Relaxed structures from a DFT study of B on Si's site at the Si core of the basal 90° Shockley partial in SiC (P63mc)

They can include metastable forms and reference structures, such as a clean host or a free molecule. Learned potentials proposed many of the starting structures, and made any amorphous part.

The defect in the dipole's cell (BC448Si447, net moment 1 μB), relaxed in r2SCAN:
896
Lattice="19.5527 -20.1928 -1.5565 17.7566 20.1928 1.5522 0 0 12.3107" pbc="T T T"
Si 8.974 -2.387 -0.184
C 8.889 -5.505 -0.063
C 17.58 -17.965 -0.009
Si 19.37 -17.341 -0.005
C 19.454 -15.449 -0.008
Si 15.94 -14.795 -0.007
Si 21.243 -14.823 -0.009
C 15.97 -12.906 -0.009
C 21.283 -12.92 -0.011
Si 14.206 -12.279 -0.011
Si 19.512 -12.288 -0.01
Si 24.853 -12.308 -0.018
C 14.204 -10.405 -0.013
C 19.521 -10.396 -0.01
C 24.866 -10.396 -0.013
Si 12.429 -9.794 -0.015
Si 17.742 -9.767 -0.011
Si 23.085 -9.754 -0.011
Si 28.433 -9.758 -0.016
C 12.412 -7.919 -0.019
C 17.72 -7.874 -0.01
C 23.077 -7.843 -0.009
C 28.442 -7.827 -0.01
Si 8.883 -7.355 -0.036
Si 14.171 -7.285 -0.012
Si 19.49 -7.241 -0.009
Si 24.86 -7.195 -0.009
Si 30.235 -7.203 -0.015
C 14.13 -5.407 -0.009
C 19.436 -5.352 -0.008
C 24.833 -5.282 -0.004
C 30.262 -5.287 -0.018
Si 10.644 -4.888 -0.019
Si 5.408 -4.813 -0.02
Si 15.874 -4.749 -0.006
Si 21.201 -4.707 -0.009
Si 32.079 -4.682 -0.008
Si 26.622 -4.606 0.022
C 10.653 -3.057 -0.009
C 5.489 -2.926 -0.017
C 15.774 -2.858 0.001
C 21.085 -2.813 -0.01
C 32.163 -2.774 -0.012
Si 13.989 -2.255 0.003
Si 3.789 -2.238 0.013
Si 19.265 -2.198 -0.005
Si 24.651 -2.118 0.005
Si 30.38 -2.077 -0.047
C 13.785 -0.367 0.028
C 19.052 -0.314 0
C 36.009 -0.302 0.001
C 26.574 -2.662 0.069
C 4.053 -0.345 0.075
Si 5.931 0.243 0.125
Si 11.991 0.228 0.071
Si 27.211 0.553 0.328
Si 9.405 0.204 1.203
C 8.071 -3.028 1.363
Si 25.106 0.53 1.393
C 8.967 2.096 1.414
C 20.231 -17.979 1.538
C 22.119 -15.465 1.532
C 16.808 -15.432 1.531
Si 18.585 -14.808 1.53
Si 23.92 -14.85 1.524
C 13.327 -12.885 1.529
C 18.624 -12.912 1.529
C 23.954 -12.938 1.523
Si 16.857 -12.282 1.528
Si 22.179 -12.294 1.527
C 11.549 -10.415 1.525
C 16.86 -10.399 1.528
C 22.191 -10.393 1.528
C 27.54 -10.406 1.523
Si 9.773 -9.809 1.522
Si 15.084 -9.778 1.527
Si 20.409 -9.761 1.529
Si 25.761 -9.751 1.525
C 9.765 -7.944 1.51
C 15.063 -7.895 1.526
C 20.392 -7.862 1.53
C 25.764 -7.828 1.529
Si 11.53 -7.327 1.525
Si 16.824 -7.258 1.529
Si 22.168 -7.224 1.53
Si 27.55 -7.181 1.532
C 6.256 -5.457 1.516
C 11.509 -5.466 1.529
C 16.773 -5.372 1.532
C 22.12 -5.33 1.531
C 27.56 -5.258 1.54
Si 8.029 -4.878 1.457
Si 13.242 -4.788 1.529
Si 18.527 -4.726 1.532
Si 23.894 -4.674 1.532
Si 29.389 -4.644 1.53
C 2.887 -2.87 1.544
C 13.167 -2.897 1.541
C 18.413 -2.834 1.535
C 23.781 -2.779 1.531
C 29.464 -2.742 1.527
Si 6.372 -2.358 1.528
Si 11.396 -2.312 1.526
Si 16.61 -2.217 1.542
Si 21.943 -2.175 1.53
Si 33.117 -2.173 1.533
C 21.703 -0.293 1.525
C 33.363 -0.281 1.513
Si 19.899 0.327 1.537
Si 35.164 0.338 1.532
Si 29.949 0.405 1.498
C 14.383 2.178 1.55
C 19.729 2.22 1.539
C 24.919 2.381 1.544
Si 5.181 2.797 1.547
Si 10.753 2.758 1.516
Si 16.155 2.821 1.545
Si 21.473 2.863 1.536
C 5.248 4.698 1.537
C 10.688 4.661 1.531
C 16.068 4.713 1.542
C 21.398 4.748 1.541
C 31.923 4.779 1.547
Si 7.056 5.309 1.51
Si 12.47 5.317 1.539
Si 17.839 5.355 1.541
Si 23.149 5.402 1.546
Si 28.431 5.443 1.54
C 7.078 7.231 1.527
C 12.444 7.228 1.541
C 17.798 7.251 1.542
C 23.12 7.281 1.543
C 28.429 7.311 1.538
Si 10.655 7.856 1.538
Si 16.013 7.871 1.543
Si 21.342 7.886 1.542
Si 26.653 7.911 1.543
C 10.658 9.775 1.542
C 16.007 9.766 1.544
C 21.329 9.765 1.541
C 26.645 9.773 1.536
Si 14.229 10.405 1.544
Si 19.558 10.396 1.543
Si 24.868 10.381 1.538
C 24.866 12.249 1.535
C 14.25 12.313 1.547
C 19.572 12.287 1.545
Si 16.04 12.932 1.548
Si 21.347 12.898 1.543
C 21.389 14.781 1.544
Si 27.669 -2.08 1.59
C 11.155 -0.422 1.593
C 1.343 -0.316 1.557
C 16.393 -0.332 1.559
Si 3.15 0.303 1.572
Si 14.571 0.284 1.584
C 3.352 2.195 1.554
C 30.091 2.289 1.563
Si 31.862 2.895 1.551
Si 26.666 2.994 1.59
C 26.666 4.847 1.566
C 16.095 14.826 1.551
Si 17.891 15.451 1.552
C 18.004 17.347 1.559
Si 16.255 17.996 1.557
C 28.179 -0.228 1.705
C 6.743 -0.523 1.761
C 8.276 -0.527 2.473
Si 8.808 -2.358 2.906
Si 8.883 -7.342 3.045
C 8.878 -5.481 3.02
Si 10.618 -4.833 3.049
Si 24.687 -2.116 3.04
C 24.415 -0.235 2.994
C 30.823 -0.245 3.014
Si 22.563 0.359 3.045
Si 7.941 2.72 2.973
C 7.954 4.643 3.027
C 17.575 -17.964 3.072
Si 19.366 -17.34 3.074
C 19.452 -15.448 3.07
Si 15.951 -14.782 3.07
Si 21.241 -14.822 3.069
C 15.978 -12.898 3.069
C 21.282 -12.92 3.066
Si 14.209 -12.278 3.069
Si 19.511 -12.287 3.068
Si 24.855 -12.31 3.059
C 14.207 -10.406 3.067
C 19.52 -10.396 3.068
C 24.867 -10.397 3.064
Si 12.431 -9.799 3.064
Si 17.741 -9.767 3.068
Si 23.085 -9.755 3.067
Si 28.433 -9.756 3.064
C 12.418 -7.93 3.059
C 17.72 -7.875 3.068
C 23.077 -7.844 3.068
C 28.442 -7.826 3.072
Si 14.173 -7.286 3.063
Si 19.489 -7.241 3.069
Si 24.86 -7.196 3.068
Si 30.234 -7.2 3.076
C 14.133 -5.409 3.064
C 19.436 -5.352 3.07
C 24.834 -5.286 3.067
C 30.262 -5.281 3.084
Si 5.409 -4.819 3.066
Si 15.874 -4.748 3.071
Si 21.201 -4.707 3.07
Si 32.088 -4.693 3.078
Si 26.624 -4.616 3.068
C 5.494 -2.94 3.075
C 10.575 -2.938 3.057
C 15.77 -2.854 3.078
C 21.084 -2.814 3.07
C 32.184 -2.8 3.084
C 26.577 -2.684 3.062
Si 3.783 -2.248 3.084
Si 13.98 -2.249 3.085
Si 19.267 -2.199 3.073
Si 30.416 -2.106 3.071
C 13.699 -0.366 3.14
C 3.969 -0.349 3.115
C 19.054 -0.315 3.073
C 35.999 -0.301 3.085
Si 5.764 0.24 3.149
Si 0.501 0.322 3.1
Si 17.252 0.311 3.086
Si 32.565 0.362 3.064
C 6.067 2.131 3.07
C 11.663 2.12 3.087
C 17.073 2.204 3.081
C 22.358 2.246 3.077
C 32.714 2.255 3.082
C 27.531 2.38 3.134
Si 2.486 2.831 3.096
Si 13.454 2.783 3.089
Si 18.829 2.842 3.077
Si 24.075 2.926 3.093
Si 34.487 2.871 3.082
Si 29.282 2.998 3.092
C 13.377 4.682 3.08
C 18.743 4.73 3.079
C 24.033 4.799 3.094
C 29.303 4.849 3.081
Si 9.759 5.281 3.066
Si 15.158 5.336 3.082
Si 20.502 5.372 3.079
Si 25.784 5.447 3.098
Si 31.072 5.435 3.084
C 9.758 7.21 3.076
C 15.122 7.24 3.082
C 20.464 7.262 3.08
C 25.771 7.312 3.086
Si 7.978 7.865 3.07
Si 13.333 7.862 3.082
Si 18.684 7.878 3.081
Si 23.994 7.903 3.082
Si 29.311 7.914 3.08
C 13.332 9.77 3.084
C 18.672 9.766 3.082
C 23.983 9.77 3.078
Si 11.553 10.422 3.082
Si 16.898 10.4 3.083
Si 22.211 10.39 3.08
C 11.569 12.346 3.087
C 16.918 12.299 3.086
C 22.217 12.27 3.081
Si 18.699 12.919 3.085
Si 23.99 12.867 3.073
Si 13.366 12.955 3.086
C 18.753 14.809 3.089
C 13.411 14.855 3.088
Si 20.538 15.428 3.086
Si 15.221 15.469 3.09
C 15.328 17.367 3.093
Si 18.91 17.98 3.099
Si 11.821 0.219 3.188
Si 27.886 0.567 3.411
Si 8.339 0.213 4.295
C 8.057 -3.008 4.497
Si 29.97 0.539 4.484
C 8.795 2.082 4.504
C 20.226 -17.978 4.614
Si 22.035 -17.359 4.615
C 22.117 -15.464 4.607
C 16.804 -15.435 4.61
Si 18.583 -14.809 4.61
Si 23.918 -14.848 4.599
C 13.324 -12.891 4.607
C 18.623 -12.913 4.608
C 23.953 -12.937 4.598
Si 16.857 -12.282 4.609
Si 22.178 -12.294 4.604
C 11.549 -10.415 4.604
C 16.859 -10.399 4.608
C 22.191 -10.394 4.605
C 27.539 -10.407 4.6
Si 9.774 -9.811 4.597
Si 15.084 -9.777 4.606
Si 20.409 -9.76 4.607
Si 25.761 -9.751 4.603
C 9.766 -7.947 4.584
C 15.062 -7.893 4.605
C 20.394 -7.86 4.607
C 25.762 -7.828 4.607
Si 11.528 -7.325 4.589
Si 16.824 -7.257 4.607
Si 22.171 -7.221 4.607
Si 27.545 -7.175 4.611
C 6.257 -5.463 4.598
C 11.507 -5.46 4.582
C 16.772 -5.372 4.609
C 22.127 -5.324 4.608
C 27.536 -5.24 4.62
Si 8.021 -4.869 4.556
Si 13.248 -4.8 4.604
Si 18.527 -4.727 4.609
Si 23.906 -4.665 4.605
Si 29.34 -4.598 4.611
C 2.888 -2.864 4.625
C 13.182 -2.919 4.613
C 18.412 -2.834 4.612
C 23.814 -2.762 4.597
C 29.34 -2.622 4.609
Si 11.415 -2.365 4.626
Si 6.376 -2.299 4.611
Si 16.612 -2.218 4.616
Si 21.955 -2.171 4.602
Si 33.126 -2.173 4.617
C 1.352 -0.316 4.65
C 16.407 -0.332 4.623
C 21.71 -0.291 4.584
C 33.358 -0.281 4.621
Si 14.597 0.286 4.64
Si 19.902 0.327 4.603
Si 35.154 0.338 4.627
Si 25.119 0.387 4.599
C 3.365 2.189 4.639
C 14.399 2.18 4.623
C 19.724 2.22 4.615
C 24.961 2.286 4.625
C 30.145 2.389 4.62
Si 10.683 2.685 4.599
Si 5.201 2.783 4.631
Si 16.163 2.824 4.62
Si 21.467 2.863 4.615
Si 31.894 2.936 4.621
C 10.655 4.621 4.611
C 5.255 4.688 4.618
C 16.073 4.714 4.619
C 21.395 4.749 4.618
C 26.663 4.838 4.639
C 31.943 4.808 4.621
Si 7.063 5.296 4.589
Si 12.453 5.297 4.616
Si 17.842 5.356 4.618
Si 23.142 5.415 4.622
Si 28.427 5.448 4.628
C 7.08 7.224 4.605
C 12.436 7.218 4.618
C 17.8 7.252 4.619
C 23.116 7.29 4.62
C 28.427 7.315 4.622
Si 10.653 7.857 4.615
Si 16.014 7.871 4.62
Si 21.34 7.89 4.62
Si 26.652 7.916 4.622
C 10.658 9.776 4.62
C 16.007 9.767 4.621
C 21.327 9.767 4.619
C 26.644 9.775 4.614
Si 14.23 10.407 4.622
Si 19.557 10.397 4.621
Si 24.869 10.384 4.616
C 14.25 12.314 4.625
C 19.57 12.287 4.624
C 24.867 12.254 4.612
Si 16.04 12.932 4.625
Si 21.346 12.898 4.621
C 16.094 14.827 4.629
C 21.387 14.779 4.623
Si 17.891 15.452 4.629
C 18.002 17.35 4.636
Si 16.251 17.995 4.636
Si 27.384 -2.064 4.656
C 6.593 -0.403 4.69
C 26.894 -0.234 4.746
Si 3.175 0.298 4.673
Si 26.669 2.98 4.657
C 11.025 -0.535 4.837
C 9.483 -0.555 5.514
Si 8.974 -2.387 5.971
C 19.452 -15.45 6.15
Si 15.938 -14.796 6.147
Si 21.242 -14.824 6.147
C 15.97 -12.907 6.146
C 21.283 -12.921 6.144
Si 14.205 -12.28 6.146
Si 19.511 -12.288 6.146
Si 24.853 -12.308 6.137
C 14.204 -10.406 6.144
C 19.521 -10.396 6.145
C 24.866 -10.396 6.142
Si 12.429 -9.794 6.142
Si 17.742 -9.767 6.146
Si 23.084 -9.754 6.144
Si 28.433 -9.757 6.14
C 12.412 -7.92 6.136
C 17.721 -7.874 6.146
C 23.077 -7.844 6.146
C 28.442 -7.827 6.146
Si 8.883 -7.355 6.12
Si 14.171 -7.285 6.144
Si 19.49 -7.241 6.146
Si 24.858 -7.197 6.146
Si 30.233 -7.199 6.141
C 8.89 -5.505 6.093
C 14.13 -5.407 6.147
C 19.437 -5.351 6.147
C 30.259 -5.28 6.139
Si 10.644 -4.889 6.136
Si 5.408 -4.813 6.135
Si 15.875 -4.749 6.149
Si 21.202 -4.706 6.145
Si 32.079 -4.685 6.147
C 10.653 -3.057 6.147
C 5.489 -2.926 6.138
C 21.087 -2.811 6.142
C 32.161 -2.782 6.145
Si 19.267 -2.198 6.149
Si 30.376 -2.099 6.14
C 24.266 -0.255 6.131
C 30.649 -0.211 6.119
Si 22.511 0.35 6.14
Si 32.487 0.373 6.137
C 11.689 2.121 6.142
Si 7.952 2.723 6.092
C 7.958 4.646 6.127
Si 9.759 5.284 6.145
Si 7.978 7.865 6.147
C 17.57 -17.965 6.151
Si 19.365 -17.343 6.153
C 24.83 -5.286 6.15
Si 26.619 -4.617 6.179
C 15.774 -2.858 6.155
C 26.565 -2.685 6.229
Si 13.989 -2.255 6.158
Si 3.788 -2.238 6.169
Si 24.646 -2.111 6.168
C 13.785 -0.367 6.182
C 4.053 -0.345 6.23
C 19.057 -0.313 6.15
C 35.991 -0.301 6.168
Si 11.991 0.228 6.226
Si 0.488 0.323 6.178
Si 17.243 0.31 6.164
C 6.098 2.141 6.186
C 17.07 2.203 6.161
C 22.351 2.245 6.151
C 32.7 2.257 6.16
C 27.518 2.369 6.204
Si 13.466 2.795 6.153
Si 18.828 2.84 6.157
Si 24.07 2.93 6.151
Si 34.48 2.868 6.163
Si 29.274 2.95 6.169
C 13.383 4.689 6.155
C 18.742 4.729 6.157
C 24.031 4.802 6.153
C 29.297 4.82 6.167
Si 15.161 5.339 6.156
Si 20.502 5.371 6.158
Si 31.066 5.424 6.16
Si 25.781 5.451 6.168
C 9.759 7.212 6.153
C 15.124 7.241 6.158
C 20.464 7.261 6.159
C 25.77 7.315 6.161
Si 13.334 7.862 6.156
Si 18.684 7.878 6.159
Si 23.994 7.904 6.159
Si 29.312 7.915 6.161
C 13.333 9.768 6.159
C 18.672 9.766 6.16
C 23.983 9.77 6.156
Si 11.555 10.418 6.16
Si 16.898 10.4 6.161
Si 22.211 10.39 6.158
C 11.573 12.337 6.164
C 16.917 12.3 6.164
C 22.217 12.27 6.158
Si 18.699 12.92 6.163
Si 23.991 12.865 6.153
Si 13.368 12.952 6.166
C 18.752 14.81 6.167
C 13.416 14.851 6.171
Si 20.538 15.431 6.165
Si 15.223 15.468 6.17
C 15.332 17.366 6.175
Si 18.909 17.981 6.18
Si 5.931 0.243 6.28
Si 27.192 0.546 6.436
Si 9.406 0.204 7.358
C 8.071 -3.028 7.519
Si 8.029 -4.878 7.613
Si 25.135 0.537 7.627
C 8.968 2.096 7.569
C 20.229 -17.98 7.693
C 22.119 -15.466 7.687
C 16.802 -15.435 7.687
Si 23.919 -14.85 7.679
Si 18.581 -14.809 7.687
C 13.324 -12.895 7.685
C 18.621 -12.914 7.685
C 23.953 -12.938 7.678
Si 16.854 -12.286 7.685
Si 22.178 -12.295 7.682
C 11.55 -10.416 7.682
C 16.859 -10.402 7.684
C 22.191 -10.394 7.683
C 27.54 -10.406 7.678
Si 9.774 -9.811 7.678
Si 15.084 -9.78 7.683
Si 20.409 -9.762 7.684
Si 25.761 -9.752 7.681
C 9.765 -7.946 7.666
C 15.063 -7.896 7.681
C 20.391 -7.862 7.685
C 25.763 -7.829 7.684
Si 11.53 -7.327 7.681
Si 16.824 -7.258 7.685
Si 22.167 -7.225 7.685
Si 27.55 -7.182 7.689
C 6.256 -5.457 7.672
C 11.509 -5.466 7.684
C 16.773 -5.372 7.687
C 22.119 -5.331 7.686
C 27.558 -5.259 7.699
Si 13.242 -4.788 7.685
Si 18.527 -4.726 7.687
Si 23.892 -4.676 7.686
Si 29.386 -4.644 7.696
C 2.886 -2.87 7.699
C 13.168 -2.897 7.697
C 18.413 -2.833 7.688
C 23.776 -2.784 7.687
C 29.457 -2.74 7.706
Si 6.372 -2.359 7.683
Si 11.396 -2.312 7.681
Si 16.611 -2.217 7.696
Si 21.94 -2.174 7.687
Si 33.099 -2.171 7.695
Si 27.657 -2.098 7.732
C 11.155 -0.422 7.748
C 1.341 -0.316 7.712
C 16.393 -0.331 7.712
C 21.69 -0.293 7.684
C 33.307 -0.276 7.695
Si 3.15 0.303 7.727
Si 14.571 0.284 7.738
Si 19.894 0.327 7.693
Si 35.136 0.339 7.702
Si 29.918 0.415 7.738
C 3.352 2.194 7.71
C 14.383 2.178 7.705
C 19.727 2.22 7.695
C 30.088 2.289 7.704
C 24.92 2.391 7.701
Si 5.181 2.797 7.702
Si 10.753 2.758 7.671
Si 16.155 2.821 7.7
Si 21.472 2.863 7.693
Si 31.858 2.895 7.7
Si 26.658 3.025 7.726
C 5.248 4.698 7.693
C 10.688 4.661 7.686
C 16.068 4.713 7.697
C 21.398 4.748 7.697
C 31.922 4.778 7.7
C 26.665 4.866 7.714
Si 7.056 5.309 7.665
Si 12.47 5.317 7.695
Si 17.839 5.355 7.696
Si 23.148 5.403 7.701
Si 28.435 5.442 7.71
C 7.078 7.232 7.683
C 12.444 7.228 7.696
C 17.798 7.251 7.697
C 23.119 7.282 7.699
C 28.431 7.311 7.702
Si 10.655 7.857 7.694
Si 16.013 7.871 7.698
Si 21.342 7.887 7.697
Si 26.654 7.911 7.701
C 10.658 9.776 7.698
C 16.006 9.766 7.7
C 21.329 9.765 7.697
C 26.646 9.772 7.692
Si 14.229 10.405 7.701
Si 19.558 10.396 7.699
Si 24.869 10.381 7.694
C 24.867 12.249 7.69
C 14.25 12.313 7.705
C 19.571 12.287 7.701
Si 16.039 12.932 7.705
Si 21.347 12.899 7.698
C 16.093 14.827 7.709
C 21.388 14.781 7.7
Si 17.889 15.452 7.708
C 17.999 17.349 7.716
Si 16.248 17.996 7.716
C 28.178 -0.245 7.793
C 6.744 -0.523 7.916
C 8.277 -0.527 8.628
Si 8.808 -2.358 9.062
Si 7.942 2.72 9.128
C 17.572 -17.964 9.227
Si 19.365 -17.341 9.229
C 19.451 -15.448 9.226
Si 15.939 -14.797 9.226
Si 21.24 -14.822 9.224
C 15.97 -12.909 9.224
C 21.282 -12.92 9.222
Si 14.205 -12.284 9.224
Si 19.51 -12.288 9.223
Si 24.855 -12.31 9.214
C 14.206 -10.41 9.222
C 19.52 -10.397 9.223
C 24.867 -10.397 9.219
Si 12.432 -9.799 9.219
Si 17.741 -9.769 9.223
Si 23.085 -9.755 9.222
Si 28.433 -9.757 9.22
C 12.418 -7.93 9.215
C 17.72 -7.876 9.223
C 23.077 -7.844 9.223
C 28.442 -7.827 9.229
Si 8.883 -7.342 9.2
Si 14.173 -7.286 9.219
Si 19.489 -7.242 9.224
Si 24.86 -7.196 9.223
Si 30.234 -7.202 9.232
C 8.879 -5.481 9.175
C 14.133 -5.408 9.22
C 19.435 -5.353 9.226
C 24.833 -5.285 9.223
C 30.26 -5.286 9.243
Si 5.409 -4.819 9.221
Si 10.618 -4.833 9.205
Si 15.874 -4.747 9.226
Si 21.2 -4.708 9.225
Si 32.077 -4.682 9.235
Si 26.622 -4.611 9.227
C 5.495 -2.941 9.23
C 10.575 -2.938 9.212
C 15.771 -2.854 9.233
C 21.08 -2.816 9.225
C 32.16 -2.777 9.245
C 26.575 -2.67 9.222
Si 3.784 -2.248 9.238
Si 13.98 -2.248 9.241
Si 19.264 -2.199 9.229
Si 24.667 -2.123 9.202
C 19.047 -0.315 9.228
C 24.355 -0.257 9.178
C 35.996 -0.301 9.238
Si 17.248 0.311 9.241
Si 22.537 0.351 9.212
Si 27.351 0.584 9.229
C 6.068 2.131 9.225
C 11.663 2.12 9.242
C 17.071 2.204 9.236
C 22.357 2.243 9.235
C 32.7 2.259 9.241
Si 13.454 2.783 9.245
Si 18.827 2.843 9.233
Si 24.075 2.927 9.248
Si 34.479 2.871 9.24
C 7.954 4.643 9.182
C 13.377 4.682 9.236
C 18.742 4.73 9.234
Si 9.759 5.281 9.221
Si 15.158 5.336 9.237
Si 20.502 5.373 9.235
Si 31.064 5.419 9.24
C 9.758 7.21 9.231
C 15.122 7.24 9.237
C 20.463 7.262 9.236
C 25.77 7.311 9.243
Si 7.978 7.865 9.225
Si 13.333 7.862 9.237
Si 18.683 7.878 9.236
Si 23.994 7.903 9.238
Si 29.312 7.913 9.239
C 13.332 9.77 9.239
C 18.672 9.766 9.237
C 23.984 9.769 9.234
Si 11.553 10.422 9.237
Si 16.898 10.401 9.239
Si 22.211 10.39 9.235
C 11.568 12.347 9.242
C 16.918 12.299 9.242
C 22.217 12.27 9.236
Si 18.699 12.919 9.241
Si 23.991 12.867 9.229
Si 13.364 12.957 9.243
C 18.752 14.809 9.244
C 13.407 14.86 9.247
Si 20.538 15.428 9.242
Si 15.217 15.472 9.247
Si 30.381 -2.074 9.281
C 13.7 -0.366 9.295
C 3.971 -0.349 9.269
Si 5.765 0.24 9.304
Si 11.821 0.22 9.343
Si 0.501 0.322 9.253
Si 32.508 0.378 9.254
C 27.526 2.404 9.266
Si 2.486 2.831 9.252
Si 29.294 2.923 9.26
C 24.032 4.8 9.251
C 29.306 4.801 9.25
Si 25.782 5.446 9.255
C 15.316 17.373 9.252
Si 18.909 17.98 9.254
C 30.66 -0.164 9.371
Si 8.339 0.213 10.45
C 9.766 -7.948 10.739
Si 11.529 -7.325 10.744
C 11.507 -5.46 10.737
Si 8.021 -4.869 10.712
C 8.057 -3.008 10.652
C 21.683 -0.295 10.744
Si 25.137 0.385 10.74
C 8.796 2.082 10.659
Si 7.064 5.296 10.744
C 20.229 -17.978 10.766
Si 22.037 -17.359 10.769
C 22.119 -15.463 10.761
C 16.803 -15.435 10.765
Si 18.583 -14.809 10.765
Si 23.919 -14.848 10.754
C 13.322 -12.899 10.763
C 18.622 -12.914 10.763
C 23.953 -12.937 10.753
Si 16.854 -12.286 10.763
Si 22.178 -12.294 10.759
C 11.55 -10.416 10.757
C 16.859 -10.401 10.762
C 22.191 -10.393 10.761
C 27.539 -10.407 10.755
Si 9.774 -9.812 10.752
Si 15.084 -9.778 10.76
Si 20.409 -9.761 10.762
Si 25.761 -9.751 10.759
C 15.062 -7.894 10.759
C 20.393 -7.861 10.763
C 25.761 -7.828 10.763
Si 16.824 -7.258 10.762
Si 22.17 -7.223 10.762
Si 27.543 -7.174 10.767
C 6.257 -5.463 10.753
C 16.771 -5.372 10.764
C 22.125 -5.326 10.763
C 27.534 -5.24 10.776
Si 13.248 -4.799 10.759
Si 18.526 -4.727 10.765
Si 23.902 -4.67 10.763
Si 29.339 -4.605 10.77
C 2.89 -2.865 10.779
C 13.182 -2.919 10.768
C 18.411 -2.834 10.768
C 23.806 -2.772 10.757
C 29.332 -2.649 10.774
Si 11.415 -2.365 10.782
Si 6.376 -2.299 10.766
Si 16.612 -2.218 10.772
Si 21.948 -2.174 10.759
Si 33.126 -2.168 10.772
Si 27.416 -2.049 10.808
C 6.593 -0.403 10.845
C 1.357 -0.316 10.801
C 16.406 -0.331 10.779
C 33.362 -0.277 10.772
Si 3.178 0.298 10.825
Si 14.596 0.286 10.796
Si 19.888 0.327 10.761
Si 35.158 0.338 10.778
B 30.318 0.594 10.767
C 3.366 2.189 10.793
C 14.398 2.18 10.778
C 19.721 2.22 10.771
C 30.12 2.196 10.784
C 24.968 2.281 10.778
Si 10.684 2.685 10.755
Si 5.202 2.783 10.785
Si 16.162 2.824 10.775
Si 21.465 2.863 10.769
Si 31.867 2.902 10.781
Si 26.675 2.976 10.817
C 10.655 4.62 10.766
C 5.256 4.688 10.773
C 16.073 4.714 10.774
C 21.394 4.75 10.773
C 26.664 4.833 10.795
C 31.922 4.779 10.779
Si 12.453 5.297 10.772
Si 17.841 5.356 10.774
Si 23.142 5.414 10.778
Si 28.432 5.43 10.784
C 7.08 7.224 10.76
C 12.436 7.217 10.773
C 17.8 7.252 10.775
C 23.115 7.289 10.776
C 28.429 7.303 10.777
Si 10.653 7.857 10.77
Si 16.014 7.872 10.775
Si 21.34 7.89 10.775
Si 26.654 7.909 10.779
C 10.658 9.776 10.775
C 16.007 9.767 10.777
C 21.327 9.767 10.774
C 26.645 9.77 10.77
Si 14.229 10.408 10.777
Si 19.557 10.397 10.776
Si 24.87 10.382 10.771
C 14.25 12.316 10.78
C 19.571 12.287 10.779
C 24.868 12.253 10.767
Si 16.04 12.933 10.78
Si 21.346 12.898 10.776
C 16.093 14.829 10.783
C 21.388 14.779 10.778
Si 17.89 15.452 10.784
C 18.001 17.351 10.791
Si 16.249 17.997 10.791
C 27.025 -0.196 10.889
C 11.025 -0.535 10.992
C 9.483 -0.555 11.669
C 30.641 -0.164 12.162
Si 7.953 2.723 12.247
C 24.26 -0.263 12.25
Si 0.498 0.323 12.328
Si 17.241 0.31 12.322
Si 22.502 0.349 12.278
Si 32.513 0.377 12.293
C 6.098 2.141 12.341
C 11.689 2.121 12.298
C 17.069 2.203 12.317
C 22.353 2.244 12.302
C 32.701 2.258 12.318
Si 13.466 2.795 12.308
Si 18.827 2.84 12.313
Si 24.072 2.93 12.304
Si 29.279 2.901 12.321
Si 34.482 2.87 12.319
C 7.958 4.646 12.282
C 13.382 4.689 12.311
C 18.742 4.729 12.313
C 24.031 4.799 12.308
C 29.301 4.788 12.313
Si 9.759 5.284 12.3
Si 15.161 5.339 12.311
Si 20.502 5.372 12.313
Si 25.785 5.441 12.329
Si 31.06 5.414 12.318
C 9.759 7.212 12.308
C 15.124 7.241 12.313
C 20.463 7.261 12.314
C 25.77 7.307 12.318
Si 7.978 7.865 12.303
Si 13.334 7.861 12.311
Si 18.683 7.878 12.314
Si 23.995 7.901 12.315
Si 29.311 7.913 12.313
C 13.334 9.767 12.314
C 18.672 9.766 12.315
C 23.984 9.768 12.311
Si 11.555 10.417 12.315
Si 16.898 10.4 12.316
Si 22.212 10.389 12.313
C 11.574 12.335 12.319
C 16.918 12.3 12.319
C 22.217 12.269 12.314
Si 18.699 12.919 12.318
Si 23.991 12.864 12.308
Si 13.367 12.955 12.32
C 18.752 14.81 12.321
C 13.414 14.858 12.324
Si 20.538 15.43 12.32
Si 15.223 15.47 12.324
C 15.332 17.368 12.329
Si 18.911 17.98 12.333
C 27.516 2.367 12.372
